Relaxed structures from a DFT study of InMe3 adsorbed on bare θ-TaN(0001), ending in Ta

They can include metastable forms and reference structures, such as a clean host or a free molecule. Learned potentials proposed many of the starting structures, and made any amorphous part.

A slab (C3H9InN36Ta48), relaxed in rev-vdW-DF2 with the first 36 atoms held:
97
Lattice="10.1844 0 0 -5.0922 8.8199 0 0 0 30.102" pbc="T T F"
Ta 0 0 5.017
Ta 5.092 0 5.017
Ta 2.546 1.47 5.017
Ta 7.638 1.47 5.017
Ta 0 2.94 5.017
Ta 5.092 2.94 5.017
Ta -2.546 4.41 5.017
Ta 2.546 4.41 5.017
Ta 0 5.88 5.017
Ta 5.092 5.88 5.017
Ta -2.546 7.35 5.017
Ta 2.546 7.35 5.017
N 3.394 0 6.462
N 8.487 0 6.462
N 0.849 1.47 6.462
N 5.941 1.47 6.462
N -1.698 2.94 6.462
N 3.395 2.94 6.462
N 0.849 4.41 6.462
N 5.941 4.41 6.462
N -1.698 5.88 6.462
N 3.394 5.88 6.462
N -4.243 7.35 6.462
N 0.849 7.35 6.462
Ta 0 0 7.907
Ta 5.092 0 7.907
Ta 2.546 1.47 7.907
Ta 7.638 1.47 7.907
Ta 0 2.94 7.907
Ta 5.092 2.94 7.907
Ta -2.546 4.41 7.907
Ta 2.546 4.41 7.907
Ta 0 5.88 7.907
Ta 5.092 5.88 7.907
Ta -2.546 7.35 7.907
Ta 2.546 7.35 7.907
N 3.393 -0.001 9.356
N 8.488 0.001 9.353
N 0.849 1.469 9.356
N 5.94 1.471 9.354
N 3.392 2.939 9.355
N 8.486 2.94 9.353
N 0.85 4.41 9.357
N 5.94 4.411 9.357
N -1.699 5.881 9.354
N 3.397 5.878 9.354
N -4.242 7.348 9.359
N 0.849 7.35 9.357
Ta -0.001 0 10.804
Ta 2.544 1.467 10.806
Ta 7.635 1.473 10.8
Ta -0.001 2.939 10.801
Ta 5.09 2.942 10.8
Ta -2.548 4.411 10.802
Ta 2.548 4.409 10.805
Ta 0.003 5.878 10.806
Ta 5.094 5.877 10.811
Ta -2.547 7.348 10.808
Ta 2.548 7.351 10.802
Ta 0 8.819 10.804
N 3.391 0.001 12.222
N 8.484 0.008 12.208
N 0.842 1.475 12.227
N 5.942 1.474 12.219
N 3.386 2.943 12.231
N 8.479 2.933 12.226
N 0.851 4.404 12.227
N 5.943 4.406 12.244
N -1.702 5.876 12.218
N 3.401 5.875 12.222
N 0.854 7.349 12.238
N -4.238 7.349 12.252
Ta 0.014 0.013 13.694
Ta 5.074 0.032 13.682
Ta 7.647 1.432 13.687
Ta 2.568 1.518 13.691
Ta -0.039 2.936 13.687
Ta 5.08 2.914 13.678
Ta -2.505 4.384 13.679
Ta 2.524 4.445 13.695
Ta -0.041 5.87 13.683
Ta 5.086 5.884 13.719
Ta 2.585 7.341 13.663
Ta -2.495 7.376 13.717
H 1.665 2.958 14.746
C -4.133 7.508 15.165
C 5.942 4.332 15.316
H -3.156 7.251 15.695
H 5.482 3.417 15.794
H 6.977 4.382 15.783
H 5.394 5.186 15.811
In 0.875 7.329 16.018
H 5.429 7.837 16.017
C 0.882 7.386 18.18
H 1.919 7.37 18.537
H 0.388 8.306 18.515
H 0.344 6.512 18.565

A slab (C3H9InN36Ta48), relaxed in vdW-DF2 with the first 36 atoms held:
97
Lattice="10.427 0 0 -5.2135 9.03 0 0 0 30.819" pbc="T T F"
Ta 0 0 5.137
Ta 5.214 0 5.137
Ta 2.606 1.505 5.137
Ta 7.82 1.505 5.137
Ta 0 3.01 5.137
Ta 5.214 3.01 5.137
Ta -2.606 4.515 5.137
Ta 2.606 4.515 5.137
Ta 0 6.02 5.137
Ta 5.213 6.02 5.137
Ta -2.606 7.525 5.137
Ta 2.606 7.525 5.137
N 3.475 0 6.616
N 8.689 0 6.616
N 0.869 1.505 6.616
N 6.083 1.505 6.616
N -1.738 3.01 6.616
N 3.475 3.01 6.616
N 0.869 4.515 6.616
N 6.083 4.515 6.616
N -1.738 6.02 6.616
N 3.475 6.02 6.616
N -4.345 7.525 6.616
N 0.869 7.525 6.616
Ta 0 0 8.095
Ta 5.214 0 8.095
Ta 2.606 1.505 8.095
Ta 7.82 1.505 8.095
Ta 0 3.01 8.095
Ta 5.214 3.01 8.095
Ta -2.606 4.515 8.095
Ta 2.606 4.515 8.095
Ta 0 6.02 8.095
Ta 5.213 6.02 8.095
Ta -2.606 7.525 8.095
Ta 2.606 7.525 8.095
N 8.689 0 9.576
N 0.868 1.504 9.578
N 6.081 1.505 9.576
N 3.473 3.009 9.576
N 8.687 3.01 9.575
N 0.87 4.515 9.579
N 6.082 4.517 9.579
N -1.74 6.02 9.577
N 3.477 6.019 9.578
N -4.343 7.522 9.582
N 0.87 7.524 9.58
N -1.739 9.029 9.579
Ta -0.001 0.001 11.061
Ta 2.602 1.502 11.062
Ta 7.817 1.508 11.059
Ta 0 3.01 11.059
Ta 5.212 3.012 11.058
Ta 2.609 4.513 11.062
Ta 7.818 4.517 11.062
Ta 0.004 6.019 11.065
Ta 5.215 6.017 11.071
Ta -2.607 7.521 11.068
Ta 2.609 7.527 11.063
Ta 0.001 9.028 11.063
N 3.474 0.007 12.503
N 8.698 0.011 12.496
N 0.855 1.502 12.513
N 6.081 1.511 12.504
N 3.472 3.008 12.512
N 8.684 3.005 12.511
N 0.87 4.505 12.511
N 6.082 4.513 12.531
N -1.738 6.008 12.502
N 3.479 6.014 12.509
N -4.338 7.52 12.544
N 0.874 7.523 12.528
Ta -0.002 0.004 14.041
Ta 5.191 0.045 14.017
Ta 7.835 1.464 14.017
Ta 2.646 1.552 14.014
Ta -0.058 2.999 14.016
Ta 5.202 2.988 14.009
Ta -2.565 4.487 14.015
Ta 2.585 4.558 14.021
Ta -0.058 5.999 14.017
Ta 5.187 6.035 14.05
Ta 2.636 7.506 14.004
Ta -2.549 7.572 14.035
H 1.704 3.033 15.029
C -4.281 7.681 15.528
C 6.083 4.424 15.736
H -4.864 8.503 16.043
H 5.631 3.511 16.189
H 7.111 4.459 16.179
H 5.539 5.253 16.231
H -3.795 7.216 16.389
In 0.876 7.499 16.412
C 0.881 7.586 18.632
H 0.342 8.478 18.946
H 0.393 6.694 19.019
H 1.913 7.63 18.977
